Relaxed structures: amorphous Al54La46 oxynitride with 14% N

A learned potential made each cell by melting and quenching, and DFT then relaxed it at 0 K.

A cell of the glass, with its volume free (Al23La20N9O51), relaxed in r2SCAN+rVV10:
103
Lattice="11.4264 0 0 0 11.4264 0 0 0 11.4264" pbc="T T T"
O 10.544 3.289 0.092
O 8.815 6.437 0.051
O 0.953 10.233 0.194
O 4.094 9.965 0.289
La 2.343 0.577 0.539
O 6.029 0.648 0.84
N 6.506 4.913 0.837
La 8.309 0.047 0.89
O 1.854 3.373 0.971
Al 5.244 6.319 1.346
O 2.238 7.987 1.416
O 10.699 7.338 1.626
N 4.566 2.695 1.769
La 1.236 6.022 1.865
N 6.286 7.73 2.06
Al 3.141 3.746 2.185
Al 5.669 4.085 2.258
La 0.338 9.38 2.327
O 1.057 0.644 2.408
Al 5.249 1.124 2.403
La 11.097 2.571 2.511
N 4.177 5.315 2.481
La 8.558 6.02 2.62
O 9.577 0.881 2.741
La 4.042 9.033 2.694
O 8.327 9.881 2.679
O 3.897 0.021 2.77
O 1.821 3.942 3.355
Al 7.194 8.684 3.376
O 10.421 4.972 3.453
N 6.461 1.259 3.75
O 6.716 4.244 3.691
Al 9.286 10.911 3.746
O 2.093 9.515 3.845
O 1.046 6.799 3.93
O 8.305 7.623 4.241
La 2.175 0.311 4.404
O 6.064 9.658 4.373
O 10.735 10.201 4.421
O 0.317 2.067 4.687
Al 6.971 2.748 4.659
Al 11.257 5.818 4.797
Al 6.659 11.273 4.86
Al 1.384 3.459 4.964
La 4.866 5.412 5.203
O 8.388 11.062 5.237
O 4.077 7.523 5.27
O 2.89 2.735 5.507
O 8.467 2.765 5.62
O 0.531 4.635 5.86
La 1.826 7.961 5.857
O 10.913 7.062 6.012
O 5.861 3.12 6.066
La 10.159 1.259 6.25
La 9.54 8.879 6.215
O 6.049 0.138 6.505
O 2.969 10.229 6.451
O 6.342 6.101 6.733
La 5.075 8.996 6.907
Al 5.572 1.732 7.089
Al 2.532 2.152 7.079
N 1.096 0.997 7.269
O 0.473 9.366 7.393
Al 1.625 10.672 7.495
La 7.941 3.972 7.576
O 3.962 1.441 7.729
O 7.423 8.67 7.729
O 8.922 6.117 7.774
O 2.072 6.231 7.839
O 9.61 10.81 7.76
Al 7.361 6.901 7.952
O 1.913 3.378 8.139
La 11.2 6.041 8.342
N 10.22 2.859 8.401
O 6.537 2.046 8.537
Al 0.519 2.238 8.564
La 7.555 11.19 8.58
O 4.307 7.746 8.728
Al 3.772 0.17 8.934
Al 2.491 4.88 8.868
O 5.132 10.552 9.025
O 2.298 10.665 9.159
O 4.159 4.748 9.439
N 6.754 6.252 9.577
Al 4.932 6.36 9.602
La 10.964 10.101 9.714
N 11.379 7.764 10.03
Al 9.538 2.642 10.133
O 1.021 1.867 10.218
O 8.059 3.677 10.186
O 1.269 4.903 10.175
O 9.099 0.934 10.36
O 4.202 1.031 10.426
La 2.604 8.449 10.517
La 5.502 2.992 10.647
O 6.934 10.387 10.699
Al 7.659 5.258 10.848
Al 0.815 3.439 11.006
Al 5.283 11.015 10.955
La 7.003 8.206 11.161
O 4.565 6.955 11.268
O 9.3 9.221 11.314
Al 10.165 7.628 11.38

A cell of the glass, with its volume free (Al22La20N8O51), relaxed in r2SCAN+rVV10:
101
Lattice="11.3156 0 0 0 11.3156 0 0 0 11.3156" pbc="T T T"
La 0.934 7.706 0.1
O 7.969 8.063 0.204
O 6.881 4.82 0.335
O 10.92 5.892 0.962
Al 3.944 6.013 1.166
La 7.379 10.196 1.193
Al 0.891 0.809 1.433
O 10.447 0.977 1.431
O 1.344 2.532 1.442
O 3.175 4.487 1.399
La 6.45 2.733 1.527
La 8.67 6.023 1.482
O 4.915 9.867 1.569
O 2.897 7.399 1.657
O 9.296 3.515 1.869
N 5.478 6.751 1.888
Al 4.493 8.272 2.139
Al 2.908 2.923 2.189
O 0.704 8.659 2.411
N 4.387 1.886 2.466
Al 9.544 1.908 2.593
O 7.98 1.119 2.793
La 0.218 4.669 2.803
N 1.539 0.19 3.064
Al 2.062 7.833 3.31
O 6.654 4.257 3.375
Al 5.715 5.763 3.394
O 7.543 9.443 3.357
Al 0.614 10.008 3.51
O 9.454 6.252 3.637
O 3.737 8.53 3.713
La 4.131 11.062 3.721
O 10.698 2.314 3.88
O 2.146 3.048 3.968
O 1.453 6.345 4.048
Al 1.07 1.6 4.107
O 4.27 5.329 4.356
O 10.484 10.312 4.446
O 6.653 6.748 4.523
Al 7.167 8.392 4.693
La 4.805 3.012 4.821
O 1.482 8.956 4.756
La 7.823 11.26 4.899
O 5.787 0.91 5.062
O 10.857 4.586 5.119
La 8.283 4.801 5.241
La 10.697 7.491 5.302
O 5.895 9.349 5.54
Al 10.772 2.917 5.747
O 0.462 1.299 5.783
La 4.426 7.279 5.766
O 8.423 8.494 5.912
O 2.883 11.105 5.868
La 2.011 4.9 5.979
Al 10.951 11.026 5.986
O 9.109 2.65 6.331
Al 2.129 9.564 6.323
O 6.294 3.984 6.474
O 9.419 11.284 6.705
O 3.572 2.462 6.794
O 9.142 6.256 7.019
O 0.955 6.888 7.003
O 0.537 9.954 7.022
Al 2.953 0.887 7.241
O 0.486 3.515 7.154
Al 7.912 7.502 7.33
N 3.289 8.575 7.334
O 3.875 5.213 7.48
N 6.157 6.957 7.504
Al 9.009 1.396 7.585
Al 5.657 5.226 7.566
La 5.563 9.703 7.841
O 7.427 0.819 8.137
O 4.253 0.219 8.286
La 5.532 2.257 8.322
Al 2.028 7.681 8.414
O 1.679 1.029 8.45
Al 0.585 2.375 8.459
O 10.309 1.629 8.747
La 10.783 5.701 8.8
O 7.764 8.486 8.799
O 6.219 4.542 9.113
La 0.068 10.534 9.4
N 1.565 6.286 9.562
O 1.79 9.042 9.617
O 0.683 3.486 9.805
Al 7.618 0.453 9.926
La 2.906 4.443 9.909
O 10.402 8.126 9.862
O 9.071 4.677 10.086
Al 8.839 8.864 10.136
O 4.223 2.328 10.24
Al 7.483 3.965 10.224
La 6.236 6.792 10.302
O 6.082 10.906 10.348
N 8.948 10.645 10.501
N 7.609 2.194 10.583
La 3.695 0.208 10.702
O 4.163 6.231 10.759
La 10.142 2.685 11.026
O 1.383 0.016 11.286

A cell of the glass, with its volume free (Al23La20N9O51), relaxed in r2SCAN+rVV10:
103
Lattice="11.3751 0 0 0 11.3751 0 0 0 11.3751" pbc="T T T"
Al 2.886 5.575 0.187
O 1.944 2.744 0.346
O 0.051 8.497 0.524
O 4.034 6.797 0.648
La 11.198 3.645 0.73
Al 10.107 7.389 0.867
La 7.464 9.861 0.943
O 7.668 1.062 1.112
O 10.405 1.644 1.091
La 0.226 10.95 1.198
N 4.509 3.813 1.348
La 4.015 9.105 1.333
La 5.563 1.601 1.583
O 7.967 5.158 1.627
O 2.016 5.057 1.686
Al 2.767 3.41 1.764
O 10.954 6.104 1.779
O 8.999 8.151 1.956
La 5.683 5.885 2.13
O 5.631 10.743 2.217
O 9.559 10.647 2.331
O 6.056 8.135 2.494
N 2.412 10.713 2.597
Al 1.123 6.275 2.681
O 1.897 2.43 2.911
O 2.059 7.75 2.967
La 9.003 1.463 3.086
O 10.299 3.471 3.219
Al 9.745 9.131 3.316
La 9.294 5.546 3.486
Al 2.559 0.906 3.555
O 6.781 1.914 3.745
Al 1.782 9.361 3.688
O 4.226 1.438 3.79
O 0.052 9.79 3.899
Al 6.79 8.234 4.06
O 4.553 5.552 4.159
O 10.114 7.581 4.194
O 8.075 9.519 4.235
O 0.996 5.548 4.268
O 7.383 6.677 4.591
La 5.669 11.243 4.556
La 0.702 3.305 4.887
La 5.191 3.522 4.935
O 1.824 1.007 5.195
O 5.571 8.792 5.207
O 2.664 9.244 5.269
La 2.842 6.583 5.38
O 9.214 0.503 5.501
O 3.007 3.403 5.685
Al 8.54 10.267 5.813
Al 10.377 7.637 5.896
La 0.377 10.784 6.167
O 6.932 4.596 6.348
Al 7.558 6.222 6.299
O 0.688 7.697 6.263
O 4.012 0.097 6.447
O 9.808 9.215 6.422
Al 3.153 1.768 6.5
N 10.586 2.856 6.743
O 9.328 6.386 6.663
Al 3.467 9.829 6.725
Al 6.154 8.789 6.88
N 7.232 10.237 7.021
Al 9.437 1.47 7.081
O 4.825 2.368 7.314
O 6.723 7.239 7.48
O 1.898 1.841 7.798
Al 1.397 7.96 7.839
O 4.714 9.182 7.806
N 2.823 6.791 7.888
O 2.076 9.742 7.895
N 10.404 0.086 7.972
O 7.977 1.85 8.104
Al 0.393 2.817 8.1
La 6.524 3.641 8.357
La 5.922 0.157 8.543
O 0.929 4.463 8.533
La 10.308 5.739 8.833
La 9.223 9.563 8.87
Al 2.305 5.463 9.005
N 11.358 7.895 9.01
Al 11.302 0.426 9.504
La 5 7.257 9.638
Al 2.618 10.239 9.581
O 11.259 2.187 9.698
O 3.989 11.275 9.805
La 3.003 2.081 9.867
N 3.604 4.689 10.048
O 7.579 10.841 10.038
O 1.432 11.341 10.224
O 5.547 2.431 10.362
La 8.759 1.539 10.548
O 9.243 4.116 10.521
N 6.448 5.269 10.47
Al 0.997 7.913 10.546
O 2.559 8.79 10.548
O 1.478 6.179 10.616
O 10.198 10.953 10.612
O 9.186 6.759 10.861
Al 5.114 4.096 10.959
O 5.697 8.862 11.058
Al 8.108 5.316 11.235
